Relaxed point defects in Ga2ZnGeN4 (Pmn21)

Each is one defect in a periodic cell, named by the atoms that it adds and removes. Nearby atoms may have rearranged, and its site needn't be the most stable one. Unless it was free, the lattice is the bulk crystal's, which may come from another functional.

N in place of one Zn atom (Ga16Ge8N33Zn7, charge +1), loosely relaxed in r2SCAN:
64
Lattice="6.395 5.4793 -5.1858 6.395 -5.4793 -5.1858 -6.395 5.4793 -5.1858" pbc="T T T"
Ga 4.818 4.602 -12.963
N 3.214 3.588 -12.411
N 4.606 6.362 -12.262
N 6.392 3.75 -12.243
Ga 4.806 0.93 -10.372
Ga 7.977 0.93 -10.371
Zn 3.217 3.632 -10.385
Ge 6.392 3.686 -10.373
Ga 1.585 6.432 -10.391
Ga 4.776 6.384 -10.371
Ge -0.003 9.176 -10.363
Ga 1.589 0.936 -10.341
Ga 11.194 0.935 -10.34
N -0.004 1.931 -9.904
N 6.391 1.897 -9.826
N 1.509 4.583 -9.756
N -0.003 7.39 -9.814
N 3.206 1.733 -9.654
N 9.577 1.733 -9.655
N 4.882 4.564 -9.71
N 3.185 7.216 -9.642
Ga -1.781 4.623 -7.88
Ga 1.775 4.623 -7.879
Ga 1.572 -0.877 -7.777
Ga 4.765 -0.903 -7.752
Ga 8.021 -0.904 -7.752
Ge 3.204 1.796 -7.785
Ge 9.581 1.795 -7.785
Zn 6.393 1.855 -7.787
Ga 4.815 4.573 -7.771
Zn -0.002 7.34 -7.788
Ge 3.195 7.291 -7.777
N 0.006 2.348 -7.605
N 3.176 -1.891 -7.226
N -0.005 3.482 -7.174
N -3.213 3.581 -7.214
N 3.208 3.582 -7.214
N 6.393 -1.707 -7.09
N 1.786 0.883 -7.074
N 4.73 0.929 -7.145
N 8.055 0.928 -7.145
N -1.67 6.37 -7.133
N 1.665 6.37 -7.133
N 4.692 6.392 -7.118
N 6.392 3.75 -7.048
Zn 3.171 -1.846 -5.201
Ge 6.392 -1.789 -5.218
Ga 1.612 0.904 -5.184
Ga 4.803 0.953 -5.205
Zn -3.224 3.636 -5.172
Zn 3.218 3.635 -5.173
Ge -0.003 3.624 -4.961
N 4.88 -0.896 -4.571
N -0.004 1.848 -4.594
N -1.52 4.561 -4.558
N 1.514 4.561 -4.559
N 1.506 -0.915 -4.524
N 3.204 1.736 -4.456
N -4.888 4.584 -4.534
N 4.882 4.584 -4.534
Ga 1.574 -0.906 -2.584
Ge 3.194 1.811 -2.591
Zn -0.003 1.829 -2.528
N 1.698 0.913 -1.932

N in place of one Zn atom (Ga16Ge8N33Zn7, charge +3), loosely relaxed in r2SCAN:
64
Lattice="6.395 5.4793 -5.1858 6.395 -5.4793 -5.1858 -6.395 5.4793 -5.1858" pbc="T T T"
Ga 4.773 4.598 -12.935
Ge 3.181 7.244 -12.94
N 3.194 3.551 -12.43
N 4.626 6.358 -12.291
N 6.371 3.756 -12.244
Ga 10.895 0.744 -10.417
Ga 4.841 0.897 -10.403
Ga 7.923 0.921 -10.352
Zn 3.234 3.669 -10.423
Ge 6.378 3.691 -10.373
Ga 4.747 6.391 -10.409
Ga 1.582 6.455 -10.402
Ga 1.702 0.869 -10.332
Ge 0.026 3.807 -10.295
N 6.372 1.911 -9.808
N -0.033 7.384 -9.829
N 3.254 1.754 -9.683
N 1.569 4.626 -9.729
N 4.88 4.581 -9.72
N 9.538 1.754 -9.642
N 3.172 7.231 -9.639
N 0.352 2.1 -9.2
N 0.56 2.209 -7.904
Ga 1.515 -0.958 -7.829
Ga 4.781 -0.941 -7.782
Ga 7.992 -0.941 -7.754
Zn 6.372 1.844 -7.778
Ge 3.279 1.907 -7.847
Ga -1.672 4.496 -7.825
Ga 1.75 4.64 -7.826
Ga 4.843 4.607 -7.803
Ge -3.205 7.254 -7.77
Zn -0.033 7.321 -7.799
Ge 3.15 7.328 -7.786
N 1.427 1.306 -7.281
N 3.143 -1.831 -7.232
N 8.014 0.902 -7.152
N 0.158 3.388 -7.234
N -3.216 3.563 -7.222
N 3.256 3.634 -7.209
N -1.675 6.312 -7.155
N 4.621 0.883 -7.127
N 6.397 3.755 -7.074
N 1.649 6.398 -7.115
N 4.671 6.435 -7.099
N 6.38 -1.761 -6.968
Zn 3.17 -1.833 -5.198
Ga 4.764 0.936 -5.183
Zn -3.192 3.626 -5.192
Zn 3.179 3.601 -5.16
Ge 6.379 3.676 -5.213
Ga 1.51 0.96 -5.129
Ge 0.023 3.585 -5.139
N 1.504 -0.878 -4.576
N -0.059 1.859 -4.557
N -1.479 4.537 -4.59
N 1.495 4.546 -4.559
N 4.862 -0.908 -4.54
N 3.152 1.71 -4.473
N -4.899 4.565 -4.544
N 4.883 4.552 -4.52
Ga 1.596 -0.916 -2.6
Zn -0.014 1.835 -2.519
N 1.664 0.911 -1.886

N in place of one Zn atom (Ga16Ge8N33Zn7, charge -1), loosely relaxed in r2SCAN:
64
Lattice="6.395 5.4793 -5.1858 6.395 -5.4793 -5.1858 -6.395 5.4793 -5.1858" pbc="T T T"
Ga 4.87 4.665 -12.949
N 3.252 3.655 -12.409
N 4.775 6.621 -12.262
N 6.41 3.76 -12.242
Ga 1.619 0.93 -10.361
Ga 4.811 0.911 -10.375
Ga 7.988 0.912 -10.378
Ga 11.207 0.943 -10.379
Zn 3.191 3.637 -10.362
Ge 6.406 3.685 -10.37
Ga 1.593 6.385 -10.366
Ge 0.01 9.183 -10.362
Ga 4.846 6.429 -10.299
N 0.023 1.87 -10.173
N 6.405 1.9 -9.816
N 0.013 7.392 -9.815
N 9.586 1.727 -9.652
N 1.492 4.553 -9.709
N 4.885 4.572 -9.735
N 3.193 7.202 -9.657
N 3.225 1.735 -9.645
Ga 1.62 -0.886 -7.766
Ga 4.783 -0.909 -7.767
Ga 8.017 -0.893 -7.788
Ge 3.2 1.77 -7.76
Zn 6.419 1.854 -7.771
Ge 9.585 1.876 -7.785
N -0.667 2.162 -7.794
Ga 1.544 4.447 -7.764
Ga -1.635 4.501 -7.804
Ga 4.766 4.548 -7.781
Ge 3.169 7.24 -7.784
Ge -3.144 7.314 -7.78
Zn 0.002 7.322 -7.777
N 3.195 -1.938 -7.225
N -3.256 3.631 -7.205
N 3.186 3.565 -7.217
N 4.669 6.359 -7.153
N 6.409 -1.662 -7.092
N 1.827 0.831 -7.06
N 4.765 0.928 -7.138
N 8.109 0.925 -7.126
N 6.383 3.773 -7.052
N 1.651 6.321 -7.139
N -1.658 6.376 -7.135
N -0.111 3.624 -6.995
Zn 3.195 -1.835 -5.192
Ge 6.388 -1.822 -5.214
Ga 1.622 0.93 -5.194
Ga 4.815 0.927 -5.195
Zn -3.206 3.64 -5.174
Zn 3.215 3.649 -5.176
Ge -0.011 3.638 -5.121
N 4.886 -0.903 -4.555
N 1.511 -0.908 -4.527
N 3.23 1.755 -4.459
N 0.035 1.88 -4.542
N -4.872 4.576 -4.53
N -1.521 4.564 -4.525
N 1.512 4.566 -4.548
N 4.893 4.6 -4.517
Ga 1.582 -0.868 -2.592
Zn 0.013 1.851 -2.468
N 1.756 0.938 -1.956

N in place of one Zn atom (Ga16Ge8N33Zn7, charge -3), loosely relaxed in r2SCAN:
64
Lattice="6.395 5.4793 -5.1858 6.395 -5.4793 -5.1858 -6.395 5.4793 -5.1858" pbc="T T T"
Ga 4.785 4.548 -12.949
Ge 3.263 7.259 -12.934
N 3.19 3.537 -12.408
N 6.397 3.712 -12.26
N 4.566 6.238 -12.215
Ga 1.607 0.878 -10.388
Ga 4.802 0.874 -10.392
Ga 11.181 0.875 -10.37
Zn 3.183 3.625 -10.38
Ge 6.388 3.658 -10.392
Ga 1.599 6.384 -10.397
Ga 4.817 6.387 -10.367
Ge 0.006 9.151 -10.365
Ga 8.002 0.917 -10.346
N -0.002 1.777 -10.33
Ge -0.033 3.578 -9.963
N 6.389 1.879 -9.832
N 0 7.366 -9.823
N 3.198 1.709 -9.668
N 4.888 4.534 -9.722
N 1.561 4.598 -9.677
N 3.195 7.209 -9.658
N 9.607 1.73 -9.635
N -0.35 3.037 -8.056
Ga -1.668 4.478 -7.865
Ga 1.596 -0.892 -7.768
Ge 3.159 1.781 -7.785
Zn 6.408 1.844 -7.793
Ga 4.8 4.537 -7.792
Zn -0.006 7.273 -7.781
Ge 3.21 7.3 -7.796
Ga 4.846 -0.906 -7.714
Ga 7.972 -0.92 -7.709
Ga 1.714 4.627 -7.747
N 3.211 -1.889 -7.242
N 4.732 0.967 -7.185
N -3.244 3.563 -7.187
N 3.231 3.565 -7.21
N -1.687 6.349 -7.154
N 4.647 6.333 -7.16
N 1.775 0.843 -7.081
N 8.067 0.944 -7.147
N 6.393 3.749 -7.051
N 1.71 6.455 -7.105
N 6.407 -1.645 -6.94
N 0.127 4.032 -6.949
Ga 4.784 0.951 -5.253
Zn 3.19 -1.847 -5.216
Ga 1.573 0.918 -5.205
Zn -3.174 3.63 -5.164
Zn 3.178 3.635 -5.173
Ge 0.031 3.648 -5.141
N 4.784 -0.821 -4.633
N 1.494 -0.938 -4.549
N 3.186 1.744 -4.487
N -0.001 1.878 -4.549
N -4.872 4.536 -4.529
N 4.875 4.526 -4.528
N -1.496 4.551 -4.503
N 1.527 4.583 -4.488
Ga 1.597 -0.949 -2.61
Ge 3.205 1.77 -2.619
Zn 0.005 1.898 -2.325
N 1.743 0.845 -1.985

N in place of one Zn atom (Ga16Ge8N33Zn7, charge +2, atomic moments summing to 0.8 μB), loosely relaxed in r2SCAN:
64
Lattice="6.395 5.4793 -5.1858 6.395 -5.4793 -5.1858 -6.395 5.4793 -5.1858" pbc="T T T"
Ga 4.777 4.573 -12.945
N 3.196 3.549 -12.432
N 4.605 6.347 -12.276
N 6.375 3.758 -12.232
Ga 4.839 0.905 -10.4
Ga 7.974 0.916 -10.354
Zn 3.234 3.668 -10.408
Ge 6.384 3.689 -10.36
Ga 1.587 6.441 -10.379
Ga 4.753 6.391 -10.38
Ga 1.665 0.905 -10.337
Ga 11.153 0.914 -10.254
Ge 0.035 3.763 -10.307
N 6.393 1.903 -9.809
N -0.026 7.384 -9.824
N 3.246 1.752 -9.691
N 1.563 4.612 -9.734
N 4.887 4.584 -9.695
N 9.568 1.754 -9.63
N 3.182 7.226 -9.612
N 0.15 1.992 -9.367
N 0.339 2.069 -7.893
Ga 1.511 -0.894 -7.816
Ga 4.781 -0.936 -7.787
Ga 7.986 -0.946 -7.77
Zn 6.355 1.844 -7.774
Ge 9.552 1.784 -7.755
Ge 3.235 1.905 -7.849
Ga -1.637 4.478 -7.821
Ga 1.706 4.595 -7.82
Ga 4.833 4.63 -7.755
Zn -0.011 7.326 -7.787
Ge 3.171 7.317 -7.743
N 1.431 1.24 -7.324
N 0.127 3.413 -7.265
N 3.136 -1.822 -7.23
N -3.216 3.573 -7.212
N 3.248 3.634 -7.209
N -1.667 6.312 -7.159
N 4.61 0.892 -7.136
N 8.02 0.895 -7.141
N 6.401 3.754 -7.066
N 1.66 6.38 -7.114
N 6.38 -1.756 -6.992
N 4.708 6.459 -7.031
Zn 3.179 -1.831 -5.191
Ga 4.774 0.929 -5.19
Ga 1.523 0.96 -5.186
Zn -3.201 3.632 -5.177
Ge 0.016 3.592 -5.185
Zn 3.214 3.644 -5.169
Ge 6.388 3.684 -5.2
N 1.509 -0.87 -4.575
N -0.045 1.865 -4.594
N -1.477 4.541 -4.593
N 1.495 4.539 -4.572
N 4.877 -0.91 -4.547
N 3.157 1.72 -4.493
N -4.891 4.579 -4.545
N 4.897 4.576 -4.518
Ga 1.599 -0.906 -2.599
Zn -0.011 1.84 -2.56
Ge 3.195 1.767 -2.602
N 1.666 0.92 -1.903

N in place of one Zn atom (Ga16Ge8N33Zn7, charge +4, atomic moments summing to 0.7 μB), loosely relaxed in r2SCAN:
64
Lattice="6.395 5.4793 -5.1858 6.395 -5.4793 -5.1858 -6.395 5.4793 -5.1858" pbc="T T T"
Ga 4.775 4.504 -12.971
N 3.195 3.549 -12.426
N 6.379 3.767 -12.243
N 4.484 6.28 -12.227
Ga 10.927 0.758 -10.418
Ga 4.842 0.901 -10.399
Ga 7.924 0.918 -10.363
Zn 3.226 3.661 -10.413
Ge 6.385 3.693 -10.37
Ga 1.583 6.454 -10.38
Ga 1.697 0.873 -10.332
Ge 0.022 3.806 -10.308
Ga 4.757 6.396 -10.296
N 6.381 1.915 -9.803
N -0.027 7.385 -9.829
N 3.252 1.756 -9.681
N 9.548 1.764 -9.662
N 1.566 4.618 -9.731
N 4.877 4.573 -9.715
N 3.172 7.236 -9.627
N 0.308 2.075 -9.221
N 0.543 2.194 -7.902
Ga 7.995 -0.953 -7.768
Ga 1.525 -0.943 -7.835
Ga 4.785 -0.938 -7.788
Zn 6.367 1.846 -7.778
Ge 9.506 1.834 -7.806
Ge 3.293 1.903 -7.849
Ga -1.659 4.518 -7.835
Ga 1.751 4.636 -7.83
Ga 4.841 4.596 -7.791
Ge -3.201 7.244 -7.773
Zn -0.02 7.322 -7.797
Ge 3.152 7.334 -7.77
N 1.419 1.282 -7.281
N 3.145 -1.824 -7.237
N 0.142 3.387 -7.233
N -3.208 3.583 -7.222
N 3.249 3.626 -7.207
N -1.665 6.323 -7.151
N 4.639 0.886 -7.129
N 8.054 0.888 -7.138
N 6.404 3.747 -7.079
N 1.652 6.395 -7.117
N 4.678 6.432 -7.102
N 6.387 -1.754 -6.982
Zn 3.171 -1.809 -5.214
Ga 4.769 0.94 -5.182
Zn -3.193 3.634 -5.186
Zn 3.185 3.604 -5.169
Ge 6.395 3.675 -5.22
Ga 1.523 0.961 -5.135
Ge 0.023 3.598 -5.142
N 1.506 -0.873 -4.574
N -0.051 1.866 -4.57
N -1.478 4.539 -4.594
N 1.501 4.546 -4.562
N 4.864 -0.904 -4.546
N 3.156 1.717 -4.474
N -4.892 4.565 -4.548
N 4.893 4.556 -4.526
Ga 1.591 -0.894 -2.603
Zn -0.009 1.838 -2.517
N 1.666 0.921 -1.886

N in place of one Zn atom (Ga16Ge8N33Zn7, charge -2, atomic moments summing to 0.7 μB), loosely relaxed in r2SCAN:
64
Lattice="6.395 5.4793 -5.1858 6.395 -5.4793 -5.1858 -6.395 5.4793 -5.1858" pbc="T T T"
Ga 4.802 4.588 -12.955
Ge 3.218 7.252 -12.944
N 3.211 3.558 -12.402
N 6.395 3.711 -12.268
N 4.624 6.326 -12.265
Ga 1.589 0.897 -10.367
Ga 4.8 0.877 -10.376
Ga 11.201 0.897 -10.351
Zn 3.2 3.617 -10.38
Ge 6.385 3.658 -10.401
Ga 1.595 6.381 -10.386
Ga 4.813 6.393 -10.391
Ge 0.001 9.148 -10.364
Ga 7.999 0.896 -10.347
N 0.002 1.799 -10.054
Ge -0.039 3.621 -10.075
N 6.391 1.874 -9.839
N -0.008 7.356 -9.822
N 3.204 1.707 -9.667
N 4.889 4.548 -9.734
N 1.557 4.578 -9.688
N 3.194 7.196 -9.658
N 9.592 1.724 -9.642
N -0.432 3.444 -7.928
Ga -1.9 4.582 -7.931
Ga 1.589 -0.887 -7.783
Ge 3.184 1.773 -7.786
Zn 6.409 1.837 -7.795
Ga 1.827 4.596 -7.778
Ga 4.837 4.554 -7.797
Zn 0.001 7.271 -7.787
Ge 3.212 7.283 -7.794
Ga 4.83 -0.933 -7.717
Ga 7.98 -0.936 -7.697
N 3.195 -1.905 -7.26
N 4.744 0.93 -7.189
N -3.331 3.555 -7.2
N 3.322 3.55 -7.207
N 1.774 0.853 -7.099
N 8.057 0.914 -7.134
N -1.691 6.342 -7.146
N 1.708 6.403 -7.113
N 4.679 6.355 -7.138
N 6.39 3.733 -7.05
N 6.401 -1.698 -6.933
N 0.428 3.69 -6.916
Ga 4.78 0.946 -5.258
Zn 3.138 -1.872 -5.246
Ga 1.574 0.92 -5.223
Zn -3.196 3.623 -5.174
Zn 3.2 3.632 -5.174
Ge 0.039 3.634 -5.097
N 4.748 -0.855 -4.666
N 1.482 -0.927 -4.552
N 3.188 1.732 -4.478
N -0.003 1.862 -4.537
N -4.878 4.541 -4.54
N -1.5 4.537 -4.528
N 4.88 4.539 -4.529
N 1.534 4.562 -4.472
Ga 1.542 -0.924 -2.613
Ge 3.195 1.794 -2.609
Zn 0.002 1.876 -2.431
N 1.72 0.876 -1.963

N in place of one Ga atom (Ga15Ge8N33Zn8, charge +2), loosely relaxed in r2SCAN:
64
Lattice="6.395 5.4793 -5.1858 6.395 -5.4793 -5.1858 -6.395 5.4793 -5.1858" pbc="T T T"
Ga 4.797 4.557 -12.955
N 3.2 3.586 -12.397
N 6.42 3.762 -12.265
N 4.723 6.395 -12.334
N 1.62 0.883 -10.355
Ga 4.771 0.851 -10.404
Ga 7.99 0.915 -10.378
Ga 11.22 0.863 -10.404
Ge 0.121 3.647 -10.41
Zn 3.168 3.641 -10.385
Ge 6.395 3.677 -10.373
Ga 1.606 6.424 -10.397
Ga 4.796 6.404 -10.374
N 0.318 1.692 -9.898
N 1.537 -0.54 -9.849
N 2.871 1.551 -9.793
N 6.338 1.884 -9.828
N 4.855 4.543 -9.752
N 0.034 7.447 -9.827
N 9.642 1.732 -9.673
N 1.544 4.595 -9.718
N 3.19 7.259 -9.669
Ga 1.608 -0.861 -7.776
Ga 4.803 -0.935 -7.769
Ga 8.011 -0.916 -7.809
Zn 0.028 1.801 -7.782
Ge 3.112 1.755 -7.782
Zn 6.378 1.83 -7.785
Ge 9.602 1.798 -7.795
Ga -1.578 4.525 -7.801
Ga 4.769 4.546 -7.81
Ga 1.598 4.562 -7.768
Zn 0.012 7.328 -7.78
Ge 3.184 7.286 -7.79
Ge -3.174 7.277 -7.672
N 3.176 -1.879 -7.255
N 3.188 3.539 -7.268
N 4.668 0.909 -7.16
N 8.081 0.912 -7.16
N -3.185 3.583 -7.222
N 6.421 -1.748 -7.073
N 1.657 0.904 -7.062
N 0.009 3.705 -7.07
N 6.374 3.748 -7.081
N -1.664 6.359 -7.139
N 1.684 6.39 -7.136
N 4.696 6.377 -7.145
Zn 3.198 -1.833 -5.189
Ga 4.814 0.91 -5.175
Zn 3.191 3.577 -5.18
Zn -3.162 3.676 -5.204
Ge 0.015 3.652 -5.185
Ge 6.367 3.748 -5.236
Ga 1.582 0.897 -5.133
N 4.96 -0.986 -4.567
N 0.005 1.876 -4.571
N 1.53 4.555 -4.564
N 1.506 -0.916 -4.472
N -1.494 4.551 -4.526
N 4.865 4.55 -4.535
N 3.182 1.662 -4.368
Ga 1.604 -0.949 -2.517
Zn -0.006 1.822 -2.532
N 1.683 0.892 -1.56

N in place of one Ga atom (Ga15Ge8N33Zn8, charge -2), loosely relaxed in r2SCAN:
64
Lattice="6.395 5.4793 -5.1858 6.395 -5.4793 -5.1858 -6.395 5.4793 -5.1858" pbc="T T T"
Ga 4.786 4.554 -12.981
N 3.183 3.569 -12.403
N 6.371 3.736 -12.258
N 4.689 6.357 -12.31
Ga 4.855 0.891 -10.419
Ga 7.974 0.9 -10.379
Ga 11.209 0.936 -10.366
Ge 6.393 3.643 -10.4
Zn 3.164 3.693 -10.408
Ga 1.583 6.407 -10.371
Ga 4.784 6.375 -10.382
Ge 0.064 9.205 -10.347
N 2.2 1.146 -10.199
N 6.399 1.871 -9.816
N 0.003 7.382 -9.836
N 9.54 1.69 -9.662
N -0.31 2.059 -9.675
N 4.874 4.521 -9.72
N 1.494 4.558 -9.73
N 3.197 7.169 -9.654
N 3.24 1.606 -9.605
Ga 1.6 -0.888 -7.775
Ga 4.777 -0.912 -7.785
Ga 7.976 -0.932 -7.774
Zn 0.044 1.807 -7.804
Zn 6.398 1.843 -7.775
Ge 9.598 1.779 -7.801
Ga -1.61 4.557 -7.811
Ga 1.584 4.572 -7.786
Ga 4.806 4.559 -7.765
Zn -0.018 7.33 -7.815
Ge 3.186 7.286 -7.789
Ge 3.151 1.81 -7.655
N 3.211 -1.9 -7.209
N -3.185 3.561 -7.234
N 3.186 3.63 -7.21
N 6.373 -1.709 -7.05
N 4.717 0.92 -7.149
N 8.078 0.901 -7.131
N -0.005 3.776 -7.062
N -1.706 6.388 -7.146
N 1.664 6.402 -7.142
N 4.677 6.377 -7.129
N 1.668 0.902 -7.015
N 6.399 3.742 -7.047
Zn 3.221 -1.867 -5.18
Ge 6.333 -1.802 -5.166
Ga 4.811 0.97 -5.212
Zn -3.206 3.653 -5.196
Ge -0.021 3.661 -5.204
Zn 3.209 3.696 -5.18
Ga 1.585 0.909 -4.925
N -0.081 1.906 -4.653
N 1.512 -1.018 -4.581
N 4.85 -0.815 -4.555
N 3.272 1.831 -4.528
N -4.816 4.417 -4.459
N -1.514 4.57 -4.547
N 1.486 4.553 -4.534
N 4.906 4.583 -4.542
Ga 1.607 -0.947 -2.602
N 1.603 0.905 -2.603
Ge 3.169 1.784 -2.634
Zn -0.051 1.859 -2.528

N in place of one Ga atom (Ga15Ge8N33Zn8, charge -4), loosely relaxed in r2SCAN:
64
Lattice="6.395 5.4793 -5.1858 6.395 -5.4793 -5.1858 -6.395 5.4793 -5.1858" pbc="T T T"
Ga 4.83 4.564 -12.948
N 3.212 3.63 -12.409
N 4.73 6.37 -12.323
N 6.417 3.748 -12.24
Ga 3.919 0.599 -10.464
Ga 7.945 0.937 -10.367
Ga 11.276 0.944 -10.367
Zn 3.211 3.67 -10.362
Ga 1.574 6.408 -10.367
Ga 4.83 6.393 -10.391
Ge -0.004 3.641 -10.34
Ge 6.45 3.64 -10.333
Ge -0.017 9.135 -10.325
N 6.42 1.884 -9.836
N 9.6 1.662 -9.699
N -0.088 1.957 -9.737
N 1.496 4.596 -9.731
N 4.946 4.608 -9.722
N 0.002 7.355 -9.744
N 3.203 7.118 -9.631
N 3.387 2.016 -9.461
Zn 6.377 1.864 -7.865
Ga 4.789 -0.887 -7.763
Ga 7.986 -0.907 -7.762
Ge 9.621 1.749 -7.843
Zn 0.077 1.838 -7.784
Ga -1.606 4.554 -7.821
Ga 1.617 4.585 -7.795
Ga 4.818 4.57 -7.789
Ge 3.186 7.295 -7.765
Ga 1.619 -0.836 -7.741
Ge 3.21 1.861 -7.711
Zn -0.068 7.293 -7.659
N -3.111 3.483 -7.296
N 3.211 -1.888 -7.193
N 3.201 3.677 -7.172
N 4.742 0.921 -7.108
N 8.088 0.922 -7.128
N 0.013 3.809 -7.067
N -1.809 6.366 -7.118
N 1.674 6.404 -7.135
N 4.699 6.404 -7.129
N 6.389 -1.689 -7.034
N 1.719 0.946 -6.988
N 6.381 3.738 -7.006
N -4.266 5.235 -5.562
Zn -3.108 3.462 -5.261
Ga 4.837 0.932 -5.204
Ge -0.031 3.736 -5.198
Zn 3.202 3.744 -5.187
Zn 3.188 -1.857 -5.135
Ga 1.609 0.921 -4.886
N -0.071 1.969 -4.686
N 4.881 -0.872 -4.556
N 3.33 1.867 -4.577
N 1.546 -0.978 -4.488
N -4.839 4.367 -4.471
N -1.55 4.525 -4.5
N 1.493 4.58 -4.517
N 4.896 4.594 -4.511
N 1.609 1.039 -2.719
Ge 3.192 1.874 -2.708
Zn -0.076 1.916 -2.588
Ga 1.666 -0.797 -2.253

N in place of one Ga atom (Ga15Ge8N33Zn8, charge +1, atomic moments summing to 0.8 μB), loosely relaxed in r2SCAN:
64
Lattice="6.395 5.4793 -5.1858 6.395 -5.4793 -5.1858 -6.395 5.4793 -5.1858" pbc="T T T"
Ga 4.8 4.564 -12.965
N 3.205 3.576 -12.394
N 6.43 3.768 -12.278
N 4.69 6.373 -12.295
N 1.932 0.685 -10.455
Ga 4.839 0.839 -10.416
Ga 7.971 0.907 -10.376
Ga 11.187 0.959 -10.363
Zn 3.122 3.61 -10.383
Ge -0.019 3.661 -10.354
Ge 6.395 3.677 -10.384
Ga 1.59 6.403 -10.384
Ga 4.793 6.375 -10.353
N 2.994 1.448 -9.838
N -0.119 1.95 -9.761
N 6.352 1.892 -9.826
N 4.841 4.511 -9.753
N 0.04 7.485 -9.843
N 9.547 1.742 -9.663
N 1.494 4.576 -9.721
N 3.187 7.218 -9.654
Ga 1.624 -0.861 -7.8
Ga 4.809 -0.935 -7.765
Ga 8 -0.928 -7.781
Ge 3.107 1.739 -7.823
Zn -0.036 1.835 -7.811
Zn 6.382 1.835 -7.783
Ge 9.589 1.779 -7.794
Ga -1.572 4.539 -7.812
Ga 1.581 4.55 -7.779
Ga 4.768 4.542 -7.808
Zn 0.036 7.34 -7.805
Ge 3.189 7.275 -7.78
Ge -3.143 7.273 -7.692
N 3.181 3.526 -7.291
N 3.182 -1.885 -7.249
N 4.664 0.921 -7.176
N -3.163 3.564 -7.229
N -1.623 6.373 -7.152
N 6.41 -1.746 -7.05
N 1.636 0.912 -7.098
N 8.066 0.906 -7.142
N 6.388 3.761 -7.093
N 1.684 6.379 -7.136
N 4.689 6.36 -7.134
N 0.002 3.727 -7.033
Zn 3.199 -1.822 -5.18
Ga 1.582 0.911 -5.155
Ga 4.795 0.984 -5.191
Zn -3.102 3.601 -5.212
Ge 0.028 3.636 -5.164
Zn 3.204 3.619 -5.192
Ge 6.405 3.792 -5.246
N -4.721 4.841 -4.706
N 4.883 -0.837 -4.567
N 1.498 -0.903 -4.491
N 0.005 1.857 -4.541
N -1.474 4.539 -4.52
N 1.533 4.552 -4.542
N 4.89 4.589 -4.546
N 3.162 1.718 -4.386
Ga 1.631 -0.972 -2.549
Zn 0.004 1.813 -2.455
N 1.821 0.802 -1.543

N in place of one Ga atom (Ga15Ge8N33Zn8, charge -1, atomic moments summing to 0.7 μB), loosely relaxed in r2SCAN:
64
Lattice="6.395 5.4793 -5.1858 6.395 -5.4793 -5.1858 -6.395 5.4793 -5.1858" pbc="T T T"
Ga 4.778 4.567 -12.972
N 3.193 3.578 -12.395
N 6.383 3.746 -12.276
N 4.676 6.377 -12.31
Ga 4.76 0.866 -10.389
Ga 7.95 0.913 -10.366
Ga 11.215 0.981 -10.356
Zn 3.1 3.502 -10.364
Ge 6.367 3.649 -10.402
Ga 1.601 6.403 -10.384
Ga 4.773 6.366 -10.378
Ge 0.084 9.301 -10.368
N 1.994 0.582 -10.228
N 6.323 1.872 -9.821
N 0.084 7.493 -9.823
N 9.541 1.726 -9.657
N -0.145 1.99 -9.718
N 4.83 4.503 -9.743
N 1.499 4.576 -9.736
N 1.695 -0.707 -9.63
N 3.007 1.408 -9.612
N 3.185 7.206 -9.645
Ga 4.803 -0.914 -7.776
Ga 7.99 -0.931 -7.774
Zn 0.001 1.837 -7.77
Ge 9.584 1.799 -7.792
Zn 6.391 1.87 -7.778
Ga -1.605 4.578 -7.8
Ga 1.588 4.564 -7.797
Ga 4.798 4.558 -7.79
Zn -0.012 7.324 -7.79
Ge 3.182 7.279 -7.771
Ge 3.115 1.737 -7.698
Ga 1.621 -0.858 -7.643
N 3.19 3.569 -7.293
N 3.214 -1.897 -7.215
N 4.714 0.925 -7.161
N -3.192 3.583 -7.212
N 8.064 0.915 -7.143
N -0.006 3.78 -7.061
N -1.709 6.405 -7.134
N 1.666 6.393 -7.13
N 4.676 6.376 -7.125
N 6.387 -1.712 -7.041
N 1.637 0.928 -6.955
N 6.424 3.789 -7.048
Zn 3.23 -1.834 -5.176
Ge 6.359 -1.81 -5.158
Ga 4.863 1.013 -5.221
Zn -3.136 3.61 -5.179
Ge 0 3.657 -5.2
Zn 3.233 3.702 -5.238
Ga 1.595 0.93 -4.902
N 1.498 -1.017 -4.596
N 4.88 -0.8 -4.551
N 3.31 1.849 -4.556
N -0.09 1.905 -4.642
N -1.49 4.554 -4.532
N 1.515 4.556 -4.543
N 4.927 4.62 -4.543
Ge 3.204 1.822 -2.677
Ga 1.626 -0.918 -2.637
N 1.639 0.937 -2.637
Zn -0.045 1.863 -2.538
